Relaxed point defects in Al4TiO8 (C2/m)

Each is one defect in a periodic cell, named by the atoms that it adds and removes. Nearby atoms may have rearranged, and its site needn't be the most stable one. Unless it was free, the lattice is the bulk crystal's, which may come from another functional.

One interstitial Cu atom (Al20CuO40Ti5, net moment 1 μB), relaxed in r2SCAN with the lattice free:
66
Lattice="-5.1442 0.0047 7.729 -0.7202 -7.3221 -7.7357 0.7341 -7.3237 7.7359" pbc="T T T"
O -1.373 -8.781 -4.217
O -1.38 -5.858 -4.23
Al -1.176 -7.327 -2.856
Al -1.175 -4.397 -2.877
Al -1.16 -10.25 -2.842
O -3.017 -7.335 -2.499
O -0.804 -11.733 -1.754
O -0.832 -8.789 -1.758
O -0.865 -5.854 -1.762
O -0.862 -2.945 -1.76
Ti -0.029 -11.685 -0.006
Cu -2.959 -5.134 0.004
Ti -0.001 -2.967 -0.025
Ti 0.001 -0.076 0.002
O -1.103 -13.178 0.632
O -1.13 -10.274 0.648
O -1.164 -7.36 0.654
O -1.299 -4.426 0.657
O -1.162 -1.431 0.653
O -4.998 -7.318 1.725
Al -1.893 -13.181 2.205
Al -1.904 -10.26 2.23
Al -1.905 -7.344 2.246
Al -1.918 -1.451 2.24
Al -1.902 -4.381 2.329
O -2.843 -11.724 2.419
O -2.85 -8.805 2.439
O -2.831 -5.868 2.476
O -2.841 -2.917 2.471
Al -4.687 -8.795 2.82
Al -4.686 -5.862 2.839
O -0.642 -10.266 3.51
O -0.649 -7.339 3.529
O -0.639 -4.396 3.558
O -4.474 -10.249 4.181
O -4.479 -7.318 4.188
O -4.474 -4.398 4.187
Al -0.437 -8.793 4.886
Al -0.447 -5.87 4.888
O -2.296 -11.718 5.231
O -2.274 -8.785 5.264
O -2.273 -5.862 5.266
O -2.274 -2.94 5.267
Al -3.23 -13.201 5.397
Al -3.223 -10.242 5.47
Al -3.213 -7.323 5.466
Al -3.213 -4.4 5.476
Al -3.22 -1.481 5.471
O -0.066 -7.315 5.977
O -3.97 -7.328 7.05
O -3.874 -13.153 7.058
O -3.982 -10.25 7.057
O -3.959 -4.397 7.052
O -3.979 -1.468 7.055
Ti -5.124 -8.73 7.713
Ti -5.118 -5.839 7.715
O -4.255 -11.726 9.459
O -4.288 -8.79 9.463
O -4.33 -5.848 9.467
O -4.346 -2.948 9.472
O -2.125 -7.31 10.162
Al -3.961 -7.325 10.548
Al -3.948 -10.251 10.558
Al -3.952 -4.393 10.556
O -3.749 -8.796 11.923
O -3.766 -5.863 11.892
